Relaxed point defects in SrIn2O4 (Pnma)

Each is one defect in a periodic cell, named by the atoms that it adds and removes. Nearby atoms may have rearranged, and its site needn't be the most stable one. Unless it was free, the lattice is the bulk crystal's, which may come from another functional.

Mn in place of one In atom (In23MnO48Sr12, atomic moments summing to 3.9 μB), loosely relaxed in r2SCAN:
84
Lattice="0 -9.8275 0 -9.8497 0 0 0 0 -11.5315" pbc="T T T"
O -8.658 -7.376 -11.274
O -8.652 -4.095 -11.298
O -8.657 -0.812 -11.274
O -5.72 -7.372 -10.673
O -5.718 -4.095 -10.674
O -5.719 -0.817 -10.673
In -0.784 -7.371 -10.276
In -0.794 -4.095 -10.319
In -0.784 -0.818 -10.276
In -4.248 -9.008 -10.247
In -4.238 -5.737 -10.248
In -4.238 -2.453 -10.248
Sr -7.439 -5.734 -9.77
Sr -7.438 -2.455 -9.771
Sr -7.458 -9.009 -9.669
O -2.874 -7.378 -9.602
O -2.885 -4.095 -9.614
O -2.874 -0.81 -9.602
O -0.217 -5.727 -9.029
O -0.218 -2.461 -9.028
O -0.15 -9.009 -8.889
O -5.152 -9.009 -8.268
O -5.156 -5.739 -8.274
O -5.154 -2.45 -8.274
O -7.808 -4.095 -7.693
O -7.847 -0.78 -7.652
O -7.85 -7.414 -7.649
Sr -2.547 -9.007 -7.515
Sr -2.514 -5.733 -7.526
Sr -2.513 -2.456 -7.526
Mn -9.314 -9.009 -7.061
In -9.148 -5.761 -7.054
In -9.148 -2.429 -7.054
In -5.755 -7.376 -6.985
In -5.724 -4.095 -6.994
In -5.754 -0.813 -6.985
O -0.794 -7.404 -6.659
O -0.791 -0.78 -6.66
O -0.783 -4.095 -6.634
O -3.738 -7.363 -6.009
O -3.733 -4.094 -6.011
O -3.736 -0.824 -6.009
O -6.091 -9.009 -5.499
O -6.123 -5.729 -5.518
O -6.122 -2.46 -5.518
O -9.056 -9.008 -5.153
O -9.064 -5.739 -4.909
O -9.064 -2.45 -4.909
In -4.119 -9.008 -4.539
In -0.69 -7.37 -4.518
In -4.128 -5.733 -4.543
In -0.687 -4.094 -4.494
In -4.127 -2.455 -4.543
In -0.69 -0.819 -4.518
Sr -7.337 -7.378 -4.041
Sr -7.336 -4.094 -4.008
Sr -7.337 -0.811 -4.041
O -2.016 -9.009 -3.855
O -2.033 -5.737 -3.849
O -2.033 -2.451 -3.849
O -4.684 -7.369 -3.252
O -4.699 -4.094 -3.258
O -4.684 -0.819 -3.252
O -9.601 -7.403 -2.54
O -9.63 -4.095 -2.511
O -9.6 -0.787 -2.541
O -6.956 -9.008 -1.943
O -6.962 -5.736 -1.932
O -6.962 -2.453 -1.932
Sr -2.394 -7.373 -1.757
Sr -2.406 -4.094 -1.767
Sr -2.394 -0.816 -1.758
In -5.608 -7.373 -1.287
In -5.609 -4.094 -1.284
In -5.608 -0.816 -1.288
In -9.025 -9.008 -1.203
In -9.047 -5.74 -1.234
In -9.046 -2.449 -1.234
O -4.116 -9.008 -0.858
O -4.123 -5.733 -0.859
O -4.123 -2.455 -0.86
O -1.182 -5.742 -0.251
O -1.181 -2.447 -0.251
O -1.168 -9.009 -0.187

Mn in place of one In atom (In23MnO48Sr12, charge -2, atomic moments summing to 4 μB), loosely relaxed in r2SCAN:
84
Lattice="0 -9.8275 0 -9.8497 0 0 0 0 -11.5315" pbc="T T T"
O -8.654 -7.372 -11.282
O -8.655 -4.095 -11.291
O -8.653 -0.817 -11.282
O -5.728 -7.367 -10.67
O -5.721 -4.093 -10.673
O -5.729 -0.819 -10.67
In -0.794 -7.384 -10.291
In -0.8 -4.095 -10.314
In -0.793 -0.807 -10.291
In -4.248 -9.008 -10.237
In -4.231 -5.736 -10.249
In -4.233 -2.454 -10.25
Sr -7.444 -5.732 -9.767
Sr -7.444 -2.454 -9.765
Sr -7.488 -9.006 -9.673
O -2.884 -7.374 -9.602
O -2.882 -4.095 -9.613
O -2.885 -0.82 -9.602
O -0.22 -9.01 -9.003
O -0.22 -5.726 -9.037
O -0.218 -2.464 -9.038
O -5.141 -9.009 -8.268
O -5.119 -5.724 -8.269
O -5.127 -2.463 -8.271
O -7.78 -7.33 -7.728
O -7.806 -4.094 -7.697
O -7.787 -0.85 -7.719
Sr -2.452 -9.009 -7.515
Sr -2.512 -5.732 -7.526
Sr -2.514 -2.458 -7.527
In -9.152 -5.771 -7.056
In -9.153 -2.423 -7.055
Mn -9.192 -9.017 -7.043
In -5.739 -7.369 -6.999
In -5.727 -4.094 -6.992
In -5.739 -0.818 -6.997
O -0.814 -7.339 -6.632
O -0.785 -4.096 -6.635
O -0.817 -0.855 -6.63
O -3.737 -7.368 -6.018
O -3.728 -4.093 -6.009
O -3.738 -0.821 -6.017
O -6.105 -9.008 -5.51
O -6.114 -5.728 -5.512
O -6.114 -2.461 -5.511
O -9.061 -9.01 -4.924
O -9.042 -5.726 -4.902
O -9.043 -2.465 -4.901
In -4.123 -9.007 -4.549
In -0.676 -7.387 -4.51
In -4.12 -5.736 -4.542
In -0.685 -4.096 -4.496
In -4.119 -2.452 -4.541
In -0.677 -0.803 -4.508
Sr -7.349 -7.383 -4.031
Sr -7.332 -4.095 -4.008
Sr -7.35 -0.807 -4.03
O -2.047 -9.008 -3.83
O -2.035 -5.734 -3.833
O -2.035 -2.454 -3.831
O -4.698 -7.37 -3.255
O -4.697 -4.095 -3.257
O -4.699 -0.817 -3.255
O -9.632 -7.372 -2.511
O -9.637 -4.094 -2.507
O -9.631 -0.816 -2.51
O -6.968 -9.006 -1.95
O -6.968 -5.73 -1.94
O -6.968 -2.454 -1.941
Sr -2.401 -7.372 -1.77
Sr -2.406 -4.094 -1.768
Sr -2.402 -0.817 -1.769
In -5.621 -7.372 -1.286
In -5.617 -4.094 -1.286
In -5.622 -0.815 -1.286
In -9.042 -9.008 -1.221
In -9.051 -5.736 -1.23
In -9.051 -2.452 -1.229
O -4.128 -9.009 -0.855
O -4.126 -5.733 -0.863
O -4.126 -2.456 -0.864
O -1.192 -9.008 -0.258
O -1.195 -5.736 -0.255
O -1.194 -2.452 -0.255

Mn in place of one In atom (In23MnO48Sr12, charge -1, atomic moments summing to 4.7 μB), loosely relaxed in r2SCAN:
84
Lattice="0 -9.8275 0 -9.8497 0 0 0 0 -11.5315" pbc="T T T"
O -8.654 -7.371 -11.29
O -8.655 -4.094 -11.298
O -8.653 -0.817 -11.29
O -5.727 -7.369 -10.672
O -5.719 -4.094 -10.677
O -5.728 -0.82 -10.672
In -0.794 -7.382 -10.295
In -0.798 -4.095 -10.316
In -0.794 -0.808 -10.295
In -4.253 -9.01 -10.237
In -4.238 -5.735 -10.249
In -4.239 -2.453 -10.25
Sr -7.446 -5.733 -9.765
Sr -7.445 -2.454 -9.764
Sr -7.49 -9.007 -9.676
O -2.89 -7.371 -9.616
O -2.886 -4.094 -9.627
O -2.89 -0.819 -9.616
O -0.226 -9.009 -9.008
O -0.222 -5.725 -9.04
O -0.221 -2.464 -9.04
O -5.138 -9.009 -8.268
O -5.123 -5.722 -8.271
O -5.128 -2.465 -8.272
O -7.783 -7.332 -7.719
O -7.81 -4.094 -7.69
O -7.788 -0.85 -7.712
Sr -2.449 -9.008 -7.514
Sr -2.512 -5.732 -7.526
Sr -2.513 -2.456 -7.526
In -9.155 -5.769 -7.053
In -9.156 -2.423 -7.053
Mn -9.185 -9.014 -7.047
In -5.737 -7.369 -6.998
In -5.726 -4.094 -6.99
In -5.736 -0.819 -6.997
O -0.815 -7.333 -6.63
O -0.783 -4.095 -6.634
O -0.816 -0.856 -6.629
O -3.739 -7.368 -6.011
O -3.728 -4.093 -6.003
O -3.738 -0.821 -6.01
O -6.104 -9.008 -5.515
O -6.111 -5.726 -5.515
O -6.111 -2.462 -5.515
O -9.065 -9.009 -4.923
O -9.045 -5.725 -4.898
O -9.046 -2.466 -4.898
In -4.125 -9.008 -4.549
In -0.674 -7.387 -4.511
In -4.12 -5.736 -4.543
In -0.682 -4.095 -4.496
In -4.12 -2.452 -4.542
In -0.675 -0.803 -4.51
Sr -7.347 -7.382 -4.034
Sr -7.332 -4.094 -4.008
Sr -7.349 -0.808 -4.034
O -2.046 -9.009 -3.835
O -2.032 -5.734 -3.838
O -2.032 -2.456 -3.836
O -4.698 -7.37 -3.255
O -4.695 -4.095 -3.256
O -4.699 -0.818 -3.254
O -9.629 -7.372 -2.508
O -9.634 -4.095 -2.504
O -9.63 -0.818 -2.508
O -6.963 -9.008 -1.939
O -6.963 -5.732 -1.928
O -6.963 -2.457 -1.929
Sr -2.4 -7.372 -1.769
Sr -2.403 -4.095 -1.767
Sr -2.401 -0.817 -1.768
In -5.616 -7.373 -1.285
In -5.611 -4.095 -1.286
In -5.616 -0.816 -1.285
In -9.044 -9.008 -1.222
In -9.052 -5.736 -1.227
In -9.051 -2.453 -1.227
O -4.132 -9.008 -0.854
O -4.129 -5.732 -0.862
O -4.13 -2.457 -0.862
O -1.191 -9.009 -0.256
O -1.194 -5.737 -0.25
O -1.193 -2.453 -0.249

Mn in place of one In atom (In23MnO48Sr12, charge +1, atomic moments summing to 2.9 μB), loosely relaxed in r2SCAN:
84
Lattice="0 -9.8275 0 -9.8497 0 0 0 0 -11.5315" pbc="T T T"
O -8.681 -7.548 -11.435
O -8.681 -0.644 -11.435
O -8.642 -4.095 -11.31
O -5.741 -7.367 -10.659
O -5.721 -4.097 -10.663
O -5.74 -0.827 -10.659
In -0.783 -7.376 -10.332
In -0.771 -4.096 -10.319
In -0.782 -0.817 -10.332
In -4.266 -9.011 -10.235
In -4.233 -5.733 -10.249
In -4.232 -2.46 -10.249
Sr -7.455 -9.011 -9.801
Sr -7.434 -5.734 -9.765
Sr -7.435 -2.459 -9.764
O -2.866 -7.387 -9.661
O -2.866 -0.806 -9.662
O -2.857 -4.097 -9.627
O -0.224 -9.01 -9.06
O -0.165 -5.75 -9.061
O -0.164 -2.443 -9.062
O -5.12 -9.011 -8.259
O -5.127 -5.734 -8.27
O -5.126 -2.458 -8.27
O -7.809 -7.373 -7.704
O -7.804 -4.096 -7.677
O -7.81 -0.819 -7.702
Sr -2.518 -9.01 -7.528
Sr -2.515 -5.737 -7.524
Sr -2.515 -2.457 -7.524
In -9.16 -9.009 -7.065
In -5.725 -7.372 -6.987
In -9.151 -5.744 -7.038
In -5.708 -4.096 -6.981
In -9.152 -2.448 -7.038
In -5.724 -0.822 -6.987
O -0.788 -7.37 -6.634
O -0.769 -4.096 -6.623
O -0.788 -0.821 -6.633
O -3.729 -7.367 -5.994
O -3.711 -4.096 -5.984
O -3.729 -0.825 -5.994
O -6.124 -9.011 -5.525
O -6.118 -5.736 -5.52
O -6.118 -2.457 -5.519
O -9.061 -9.01 -4.921
O -9.072 -5.764 -4.862
O -9.072 -2.429 -4.862
In -4.135 -9.01 -4.546
In -0.681 -7.399 -4.476
In -4.13 -5.742 -4.526
In -0.696 -4.096 -4.475
In -4.129 -2.449 -4.525
In -0.68 -0.793 -4.475
Sr -7.331 -7.391 -3.992
Sr -7.327 -4.096 -4.012
Sr -7.332 -0.8 -3.992
O -2.046 -9.01 -3.836
O -2.019 -5.764 -3.803
O -2.018 -2.429 -3.803
O -4.748 -7.392 -3.243
O -4.689 -4.096 -3.247
O -4.749 -0.8 -3.242
O -9.629 -4.096 -2.505
O -9.56 -7.58 -2.406
O -9.563 -0.612 -2.406
O -6.975 -5.735 -1.926
O -6.975 -2.457 -1.927
O -7.156 -9.009 -1.807
Sr -2.426 -7.381 -1.763
Sr -2.426 -0.811 -1.763
Sr -2.412 -4.096 -1.746
In -5.652 -7.375 -1.264
In -9.044 -5.761 -1.251
In -5.614 -4.095 -1.277
In -9.043 -2.43 -1.252
In -5.653 -0.817 -1.264
Mn -9.084 -9.009 -1.19
O -4.155 -9.01 -0.851
O -4.141 -5.743 -0.857
O -4.141 -2.449 -0.857
O -1.013 -9.01 -0.388
O -1.157 -5.758 -0.266
O -1.157 -2.435 -0.266

Mn in place of one In atom (In23MnO48Sr12, charge +3, atomic moments summing to 1.2 μB), loosely relaxed in r2SCAN:
84
Lattice="0 -9.8275 0 -9.8497 0 0 0 0 -11.5315" pbc="T T T"
O -8.653 -7.558 -11.437
O -8.654 -0.638 -11.433
O -8.64 -4.09 -11.316
O -5.733 -7.359 -10.662
O -5.706 -4.091 -10.668
O -5.738 -0.829 -10.662
In -0.781 -7.377 -10.331
In -4.224 -5.728 -10.256
In -0.762 -4.095 -10.316
In -4.225 -2.458 -10.257
In -0.786 -0.811 -10.336
In -4.25 -9.003 -10.245
Sr -7.44 -9.008 -9.772
Sr -7.439 -5.734 -9.772
Sr -7.439 -2.456 -9.766
O -2.867 -7.381 -9.671
O -2.855 -4.091 -9.655
O -2.87 -0.802 -9.674
O -0.206 -9.013 -9.059
O -0.166 -5.751 -9.067
O -0.165 -2.437 -9.065
O -5.12 -9.009 -8.263
O -5.123 -5.736 -8.276
O -5.118 -2.448 -8.277
O -7.807 -7.377 -7.682
O -7.798 -4.095 -7.678
O -7.807 -0.814 -7.682
Sr -2.524 -9.011 -7.535
Sr -2.504 -5.734 -7.532
Sr -2.504 -2.458 -7.531
In -9.165 -9.008 -7.058
In -5.732 -7.37 -6.985
In -9.15 -5.739 -7.044
In -5.709 -4.093 -6.987
In -9.146 -2.454 -7.039
In -5.731 -0.818 -6.979
O -0.789 -7.382 -6.642
O -0.766 -4.095 -6.63
O -0.791 -0.813 -6.642
O -3.74 -7.368 -5.991
O -3.714 -4.093 -5.986
O -3.735 -0.817 -5.989
O -6.121 -9.007 -5.522
O -6.107 -5.731 -5.531
O -6.11 -2.458 -5.534
O -9.073 -9.013 -4.902
O -9.082 -5.77 -4.869
O -9.084 -2.42 -4.867
In -4.133 -9.009 -4.541
In -0.702 -7.389 -4.49
In -4.12 -5.736 -4.529
In -0.702 -4.094 -4.483
In -4.125 -2.452 -4.529
In -0.702 -0.801 -4.487
Sr -7.349 -7.387 -3.988
Sr -7.338 -4.092 -4.022
Sr -7.347 -0.804 -3.992
O -2.049 -9.007 -3.841
O -2.026 -5.761 -3.808
O -2.027 -2.429 -3.811
O -4.71 -4.098 -3.252
O -4.758 -7.385 -3.248
O -4.75 -0.8 -3.245
O -9.629 -4.095 -2.513
O -9.559 -7.57 -2.405
O -9.566 -0.616 -2.399
O -6.977 -5.737 -1.919
O -6.972 -2.453 -1.924
O -7.174 -9.007 -1.826
Sr -2.416 -7.384 -1.759
Sr -2.404 -4.094 -1.753
Sr -2.412 -0.805 -1.764
In -5.655 -7.374 -1.266
In -9.038 -5.751 -1.26
In -5.623 -4.097 -1.282
In -9.037 -2.435 -1.259
In -5.656 -0.815 -1.27
Mn -9.059 -9.003 -1.193
O -4.177 -9.011 -0.863
O -4.138 -5.745 -0.867
O -4.138 -2.447 -0.87
O -1.016 -9.005 -0.359
O -1.136 -5.761 -0.274
O -1.142 -2.423 -0.27

Fe in place of one In atom (FeIn23O48Sr12, charge -1, atomic moments summing to 3.9 μB), loosely relaxed in r2SCAN:
84
Lattice="0 -9.8275 0 -9.8497 0 0 0 0 -11.5315" pbc="T T T"
O -8.654 -7.373 -11.285
O -8.652 -4.094 -11.303
O -8.653 -0.816 -11.285
O -5.724 -7.37 -10.669
O -5.719 -4.094 -10.678
O -5.723 -0.82 -10.67
In -0.793 -7.382 -10.291
In -4.237 -5.736 -10.251
In -0.798 -4.095 -10.323
In -0.792 -0.808 -10.291
In -4.251 -9.008 -10.229
In -4.235 -2.454 -10.249
Sr -7.442 -5.731 -9.766
Sr -7.442 -2.457 -9.764
Sr -7.488 -9.008 -9.64
O -2.885 -7.371 -9.608
O -2.886 -4.095 -9.627
O -2.885 -0.817 -9.609
O -0.207 -9.009 -8.987
O -0.223 -5.724 -9.048
O -0.223 -2.465 -9.048
O -5.148 -9.009 -8.266
O -5.132 -5.722 -8.276
O -5.133 -2.466 -8.275
O -7.794 -7.32 -7.708
O -7.81 -4.094 -7.694
O -7.796 -0.864 -7.704
Sr -2.426 -9.007 -7.492
Sr -2.514 -5.728 -7.525
Sr -2.515 -2.461 -7.525
Fe -9.226 -9.011 -7.051
In -9.156 -5.768 -7.053
In -9.157 -2.422 -7.053
In -5.743 -7.367 -6.998
In -5.732 -4.094 -6.992
In -5.744 -0.821 -6.997
O -0.822 -7.305 -6.631
O -0.786 -4.094 -6.632
O -0.822 -0.882 -6.632
O -3.742 -7.364 -6.01
O -3.736 -4.094 -6.006
O -3.742 -0.823 -6.01
O -6.103 -9.008 -5.512
O -6.114 -5.727 -5.512
O -6.114 -2.462 -5.512
O -9.072 -9.009 -4.987
O -9.047 -5.724 -4.893
O -9.046 -2.466 -4.894
In -4.128 -9.008 -4.552
In -0.677 -7.381 -4.517
In -4.122 -5.736 -4.543
In -0.682 -4.095 -4.496
In -4.122 -2.452 -4.543
In -0.677 -0.809 -4.517
Sr -7.35 -7.382 -4.034
Sr -7.33 -4.094 -4.004
Sr -7.351 -0.807 -4.033
O -2.042 -9.009 -3.85
O -2.036 -5.731 -3.837
O -2.036 -2.458 -3.837
O -4.694 -7.372 -3.252
O -4.695 -4.094 -3.255
O -4.694 -0.817 -3.253
O -9.622 -7.383 -2.516
O -9.633 -4.096 -2.505
O -9.622 -0.807 -2.516
O -6.957 -9.007 -1.941
O -6.96 -5.733 -1.927
O -6.96 -2.456 -1.926
Sr -2.396 -7.373 -1.771
Sr -2.403 -4.095 -1.77
Sr -2.396 -0.818 -1.771
In -5.612 -7.374 -1.282
In -5.608 -4.095 -1.285
In -5.613 -0.814 -1.284
In -9.034 -9.009 -1.214
In -9.05 -5.739 -1.233
In -9.051 -2.451 -1.233
O -4.126 -5.733 -0.862
O -4.127 -2.455 -0.861
O -4.126 -9.008 -0.85
O -1.19 -5.738 -0.258
O -1.19 -2.452 -0.258
O -1.184 -9.01 -0.242

Fe in place of one In atom (FeIn23O48Sr12, charge +1, atomic moments summing to 3.9 μB), loosely relaxed in r2SCAN:
84
Lattice="0 -9.8275 0 -9.8497 0 0 0 0 -11.5315" pbc="T T T"
O -8.703 -7.61 -11.496
O -8.689 -0.663 -11.429
O -8.638 -4.109 -11.305
O -5.757 -7.363 -10.662
O -5.727 -4.096 -10.664
O -5.744 -0.831 -10.66
In -0.825 -7.4 -10.336
In -0.772 -4.102 -10.317
In -0.805 -0.804 -10.334
In -4.262 -9.012 -10.234
In -4.243 -5.733 -10.248
In -4.239 -2.462 -10.247
Sr -7.458 -9.02 -9.807
Sr -7.436 -2.458 -9.758
Sr -7.425 -5.727 -9.746
O -2.892 -7.373 -9.622
O -2.858 -4.102 -9.631
O -2.884 -0.82 -9.624
O -0.207 -9.007 -9.052
O -0.156 -5.771 -9.08
O -0.171 -2.441 -9.066
O -5.13 -9.01 -8.261
O -5.138 -5.727 -8.269
O -5.134 -2.465 -8.267
O -7.804 -7.37 -7.697
O -7.808 -4.096 -7.673
O -7.806 -0.822 -7.698
Sr -2.518 -9.01 -7.528
Sr -2.518 -5.735 -7.525
Sr -2.515 -2.457 -7.531
In -9.152 -9.008 -7.066
In -5.718 -7.37 -6.987
In -9.153 -5.745 -7.041
In -5.71 -4.095 -6.974
In -9.154 -2.445 -7.041
In -5.718 -0.822 -6.988
O -0.786 -7.368 -6.637
O -0.763 -4.096 -6.627
O -0.787 -0.82 -6.644
O -3.722 -7.366 -5.999
O -3.706 -4.094 -5.984
O -3.721 -0.824 -6
O -6.117 -9.01 -5.524
O -6.114 -5.735 -5.516
O -6.115 -2.455 -5.516
O -9.062 -9.012 -4.917
O -9.068 -5.762 -4.86
O -9.072 -2.414 -4.857
In -4.127 -9.01 -4.546
In -0.686 -7.392 -4.489
In -4.12 -5.739 -4.527
In -0.689 -4.091 -4.477
In -4.118 -2.45 -4.528
In -0.692 -0.788 -4.497
Sr -7.316 -7.392 -3.994
Sr -7.324 -4.091 -4.01
Sr -7.313 -0.794 -3.991
O -2.034 -9.01 -3.841
O -2.008 -5.754 -3.806
O -2.004 -2.424 -3.804
O -4.713 -7.381 -3.249
O -4.689 -4.095 -3.246
O -4.712 -0.81 -3.248
O -9.621 -4.081 -2.505
O -9.581 -7.581 -2.414
O -9.567 -0.557 -2.38
O -7.028 -9.013 -1.875
O -6.983 -5.739 -1.927
O -6.981 -2.454 -1.929
Sr -2.434 -7.391 -1.755
Sr -2.413 -4.096 -1.746
Sr -2.434 -0.805 -1.746
In -5.643 -7.389 -1.273
In -9.045 -5.748 -1.258
In -5.616 -4.096 -1.278
In -5.643 -0.807 -1.272
Fe -9.098 -8.997 -1.223
In -9.034 -2.433 -1.23
O -4.143 -5.743 -0.855
O -4.142 -2.452 -0.855
O -4.149 -9.009 -0.84
O -1.172 -9.015 -0.282
O -1.144 -5.764 -0.272
O -1.151 -2.445 -0.272

Fe in place of one In atom (FeIn23O48Sr12, charge +3, atomic moments summing to 3.8 μB), loosely relaxed in r2SCAN:
84
Lattice="0 -9.8275 0 -9.8497 0 0 0 0 -11.5315" pbc="T T T"
O -8.681 -7.601 -11.479
O -8.681 -0.593 -11.475
O -8.622 -4.097 -11.307
O -5.743 -7.357 -10.655
O -5.721 -4.095 -10.658
O -5.744 -0.835 -10.66
In -0.785 -7.374 -10.321
In -0.764 -4.095 -10.313
In -4.22 -2.455 -10.254
In -0.785 -0.82 -10.322
In -4.271 -9.012 -10.238
In -4.224 -5.734 -10.249
Sr -7.45 -9.011 -9.78
O -2.869 -7.387 -9.679
Sr -7.427 -5.729 -9.728
Sr -7.425 -2.462 -9.731
O -2.865 -0.803 -9.68
O -2.851 -4.095 -9.645
O -0.202 -9.01 -9.08
O -0.142 -5.751 -9.075
O -0.138 -2.441 -9.075
O -5.121 -9.013 -8.257
O -5.12 -5.725 -8.273
O -5.113 -2.458 -8.269
O -7.801 -7.371 -7.687
O -7.798 -4.095 -7.662
O -7.803 -0.819 -7.688
Sr -2.518 -9.01 -7.54
Sr -2.509 -5.734 -7.521
Sr -2.506 -2.46 -7.522
In -9.16 -9.01 -7.069
In -5.718 -7.368 -6.988
In -9.15 -5.742 -7.032
In -5.708 -4.095 -6.968
In -9.15 -2.449 -7.03
In -5.726 -0.821 -6.984
O -0.788 -7.372 -6.655
O -0.79 -0.82 -6.654
O -0.762 -4.096 -6.622
O -3.727 -7.371 -5.987
O -3.713 -4.094 -5.967
O -3.732 -0.822 -5.99
O -6.117 -9.01 -5.527
O -6.113 -5.738 -5.521
O -6.115 -2.451 -5.522
O -9.085 -9.01 -4.915
O -9.092 -5.778 -4.847
O -9.091 -2.414 -4.847
In -4.132 -9.012 -4.545
In -0.711 -7.401 -4.509
In -4.126 -5.748 -4.527
In -0.705 -4.095 -4.473
In -4.131 -2.445 -4.52
In -0.709 -0.79 -4.507
Sr -7.343 -7.389 -4.011
Sr -7.343 -4.095 -4.021
Sr -7.338 -0.803 -4.007
O -2.051 -9.009 -3.833
O -2.023 -5.773 -3.796
O -2.022 -2.42 -3.798
O -4.771 -7.397 -3.242
O -4.697 -4.101 -3.243
O -4.761 -0.794 -3.239
O -9.627 -4.097 -2.502
O -9.55 -7.64 -2.373
O -9.551 -0.554 -2.373
O -6.984 -5.742 -1.921
O -6.984 -2.453 -1.921
O -7.195 -9.011 -1.793
Sr -2.435 -7.382 -1.766
Sr -2.438 -0.816 -1.766
Sr -2.395 -4.095 -1.744
In -5.662 -7.37 -1.256
In -9.034 -5.751 -1.251
In -5.623 -4.096 -1.279
In -5.654 -0.827 -1.261
Fe -9.074 -9.01 -1.2
In -9.037 -2.441 -1.25
O -4.177 -9.008 -0.857
O -4.147 -5.738 -0.863
O -4.148 -2.462 -0.863
O -0.997 -9.01 -0.389
O -1.129 -5.77 -0.27
O -1.129 -2.424 -0.27

Fe in place of one In atom (FeIn23O48Sr12, charge -3, atomic moments summing to 3.9 μB), loosely relaxed in r2SCAN:
84
Lattice="0 -9.8275 0 -9.8497 0 0 0 0 -11.5315" pbc="T T T"
O -8.655 -7.375 -11.268
O -8.653 -4.095 -11.288
O -8.655 -0.816 -11.268
O -5.728 -7.369 -10.668
O -5.723 -4.092 -10.673
O -5.728 -0.817 -10.668
In -0.79 -7.384 -10.277
In -0.801 -4.096 -10.318
In -0.79 -0.808 -10.277
In -4.239 -9.009 -10.229
In -4.228 -5.739 -10.248
In -4.227 -2.453 -10.249
Sr -7.442 -5.733 -9.762
Sr -7.441 -2.453 -9.762
Sr -7.479 -9.008 -9.646
O -2.874 -7.378 -9.584
O -2.879 -4.099 -9.604
O -2.874 -0.818 -9.585
O -0.189 -9.01 -8.953
O -0.214 -5.724 -9.041
O -0.216 -2.469 -9.039
O -5.153 -9.009 -8.267
O -5.135 -5.727 -8.272
O -5.134 -2.46 -8.271
O -7.799 -7.343 -7.715
O -7.805 -4.095 -7.704
O -7.8 -0.848 -7.712
Sr -2.434 -9.008 -7.496
Sr -2.516 -5.73 -7.527
Sr -2.517 -2.459 -7.528
Fe -9.225 -9.011 -7.061
In -9.152 -5.771 -7.057
In -9.152 -2.42 -7.055
In -5.747 -7.371 -6.997
In -5.731 -4.094 -6.992
In -5.747 -0.817 -6.995
O -0.825 -7.316 -6.641
O -0.788 -4.096 -6.633
O -0.825 -0.874 -6.641
O -3.741 -7.367 -6.023
O -3.731 -4.094 -6.016
O -3.74 -0.82 -6.023
O -6.104 -9.009 -5.5
O -6.119 -5.729 -5.505
O -6.118 -2.461 -5.505
O -9.055 -9.009 -5.028
O -9.04 -5.726 -4.9
O -9.04 -2.464 -4.9
In -4.122 -9.008 -4.548
In -0.68 -7.384 -4.522
In -4.12 -5.736 -4.54
In -0.69 -4.095 -4.494
In -4.119 -2.451 -4.541
In -0.68 -0.806 -4.522
Sr -7.349 -7.384 -4.038
Sr -7.334 -4.095 -4.005
Sr -7.351 -0.806 -4.037
O -2.04 -9.007 -3.837
O -2.038 -5.736 -3.826
O -2.038 -2.45 -3.825
O -4.693 -7.372 -3.253
O -4.697 -4.094 -3.257
O -4.694 -0.816 -3.253
O -9.626 -7.385 -2.525
O -9.641 -4.093 -2.508
O -9.624 -0.799 -2.526
O -6.97 -9.004 -1.966
O -6.973 -5.732 -1.953
O -6.973 -2.448 -1.954
Sr -2.398 -7.374 -1.77
Sr -2.408 -4.095 -1.771
Sr -2.398 -0.815 -1.769
In -5.624 -7.374 -1.286
In -5.623 -4.093 -1.286
In -5.624 -0.813 -1.286
In -9.032 -9.007 -1.212
In -9.049 -5.739 -1.234
In -9.049 -2.448 -1.235
O -4.119 -9.01 -0.851
O -4.122 -5.735 -0.863
O -4.121 -2.457 -0.863
O -1.193 -5.74 -0.263
O -1.192 -2.447 -0.263
O -1.183 -9.008 -0.24

Fe in place of one In atom (FeIn23O48Sr12, atomic moments summing to 4.8 μB), loosely relaxed in r2SCAN:
84
Lattice="0 -9.8275 0 -9.8497 0 0 0 0 -11.5315" pbc="T T T"
O -8.662 -7.424 -11.346
O -8.65 -4.096 -11.298
O -8.662 -0.768 -11.346
O -5.721 -7.368 -10.663
O -5.719 -4.096 -10.669
O -5.722 -0.826 -10.663
In -0.777 -7.382 -10.336
In -0.786 -4.096 -10.317
In -0.777 -0.81 -10.336
In -4.248 -9.011 -10.238
In -4.234 -5.735 -10.249
In -4.233 -2.457 -10.25
Sr -7.468 -9.01 -9.838
Sr -7.447 -5.739 -9.778
Sr -7.448 -2.454 -9.779
O -2.873 -7.378 -9.631
O -2.874 -4.096 -9.615
O -2.873 -0.815 -9.631
O -0.229 -9.01 -9.03
O -0.206 -5.74 -9.037
O -0.206 -2.451 -9.037
O -5.13 -9.01 -8.262
O -5.134 -5.733 -8.269
O -5.134 -2.459 -8.269
O -7.809 -7.37 -7.701
O -7.81 -4.096 -7.681
O -7.809 -0.822 -7.701
Sr -2.51 -9.01 -7.53
Sr -2.512 -5.737 -7.531
Sr -2.512 -2.455 -7.531
In -9.155 -9.01 -7.061
In -5.726 -7.373 -6.991
In -9.158 -5.74 -7.045
In -5.717 -4.096 -6.988
In -9.158 -2.452 -7.045
In -5.726 -0.82 -6.991
O -0.789 -7.371 -6.62
O -0.783 -4.096 -6.619
O -0.79 -0.821 -6.62
O -3.73 -7.369 -6.005
O -3.721 -4.096 -5.999
O -3.73 -0.823 -6.005
O -6.121 -9.01 -5.522
O -6.117 -5.736 -5.521
O -6.117 -2.457 -5.52
O -9.046 -9.01 -4.92
O -9.057 -5.747 -4.886
O -9.057 -2.446 -4.886
In -4.128 -9.01 -4.546
In -0.674 -7.388 -4.468
In -4.125 -5.74 -4.534
In -0.685 -4.097 -4.473
In -4.125 -2.452 -4.533
In -0.673 -0.805 -4.469
Sr -7.331 -7.384 -3.987
Sr -7.327 -4.096 -4.006
Sr -7.332 -0.807 -3.986
O -2.044 -9.01 -3.845
O -2.027 -5.748 -3.824
O -2.026 -2.445 -3.824
O -4.724 -7.383 -3.253
O -4.696 -4.096 -3.257
O -4.724 -0.809 -3.253
O -9.596 -7.492 -2.458
O -9.622 -4.097 -2.502
O -9.598 -0.702 -2.459
O -6.965 -5.732 -1.933
O -6.965 -2.459 -1.934
O -7.06 -9.01 -1.841
Sr -2.402 -7.384 -1.75
Sr -2.41 -4.096 -1.755
Sr -2.402 -0.808 -1.751
Fe -9.078 -9.01 -1.253
In -5.636 -7.381 -1.273
In -5.613 -4.095 -1.282
In -5.637 -0.812 -1.273
In -9.046 -5.762 -1.232
In -9.045 -2.43 -1.232
O -4.136 -9.01 -0.852
O -4.138 -5.74 -0.861
O -4.137 -2.452 -0.861
O -1.103 -9.01 -0.303
O -1.184 -5.738 -0.258
O -1.184 -2.455 -0.258
